Relaxed surfaces of La6PdIr3 (Amm2)

Miller indices refer to the conventional cell with roughly a = 3.9 Å, b = 11.6 Å, c = 11.6 Å. A slab's termination, or an adsorbate's site, needn't be the most stable one. Unless it was free, the lattice is the bulk crystal's, which may come from another functional.

A (100) slab (9 Ir, 18 La and 3 Pd atoms), relaxed in r2SCAN with the first 14 atoms held:
30
Lattice="7.9288 0 0 -0.1212 7.9279 0 0 0 28.2459" pbc="T T F"
La 7.254 0.664 12.022
La 4.774 3.107 12.022
La 0.577 4.683 12.022
La 3.134 7.279 12.022
Ir 4.756 0.856 14.123
La 1.954 1.972 14.123
Ir 7.025 3.16 14.123
Pd 2.969 4.885 14.123
La 5.866 5.944 14.123
Ir 0.729 7.091 14.123
La 7.254 0.664 16.224
La 4.774 3.107 16.224
La 0.577 4.683 16.224
La 3.134 7.279 16.224
La 1.48 5.804 8.239
La 6.388 1.827 8.272
La 2.153 1.878 9.413
Ir 7.7 3.736 9.519
La 5.797 5.929 9.459
Ir 0.222 7.642 9.541
Ir 4.802 0.717 10.199
Pd 3.127 4.666 10.273
Ir 0.736 7.142 18.049
Ir 7.064 3.178 18.083
Ir 4.207 0.178 18.746
La 1.744 1.915 18.836
Pd 3.777 4.066 18.782
La 6.1 5.966 18.849
La 5.644 1.948 20.042
La 2.319 6.13 19.963

A (100) slab (9 Ir, 18 La and 3 Pd atoms), relaxed in r2SCAN with the first 10 atoms held:
30
Lattice="7.9288 0 0 -0.1212 7.9279 0 0 0 26.1449" pbc="T T F"
La 7.254 0.664 12.022
La 4.774 3.107 12.022
La 0.577 4.683 12.022
La 3.134 7.279 12.022
Ir 4.756 0.856 14.123
La 1.954 1.972 14.123
Ir 7.025 3.16 14.123
Pd 2.969 4.885 14.123
La 5.866 5.944 14.123
Ir 0.729 7.091 14.123
La 7.272 0.646 7.928
La 0.554 4.655 7.936
La 3.162 7.303 7.936
La 4.689 3.191 8.022
Ir 0.774 7.046 9.63
Ir 4.812 0.859 9.682
Ir 7.022 3.104 9.682
Pd 2.97 4.883 9.756
La 1.929 1.973 9.951
La 5.864 5.969 9.951
La 7.156 0.761 16.105
La 0.514 4.628 16.404
La 3.188 7.343 16.404
La 4.578 3.3 16.505
Ir 0.741 7.078 18.087
Ir 5.063 0.93 18.173
Ir 6.955 2.852 18.173
Pd 2.767 5.083 18.243
La 1.352 1.764 18.888
La 6.065 6.549 18.888
